Relaxed structures from a DFT study of gaseous AlH2Br; name: bromodihydridoaluminium

They can include metastable forms and fragments. An ion may have rearranged or come apart. Learned potentials proposed many of the starting structures.

The cation of AlH2Br (1 Al, 1 Br and 2 H atoms, charge +1, doublet), relaxed in ωB97X-D3(BJ):
4
pbc="F F F"
Al -0.018 0.014 -0.42
H -0.243 -0.073 -1.945
H 0.904 0.78 0.754
Br -0.643 -0.72 1.612

The anion of AlH2Br (1 Al, 1 Br and 2 H atoms, charge -1, doublet), relaxed in ωB97X-D3(BJ):
4
pbc="F F F"
Al 0.478 -0.185 -0.162
H -0.272 -0.184 -1.603
H 0.939 1.303 0.302
Br -1.144 -0.934 1.463
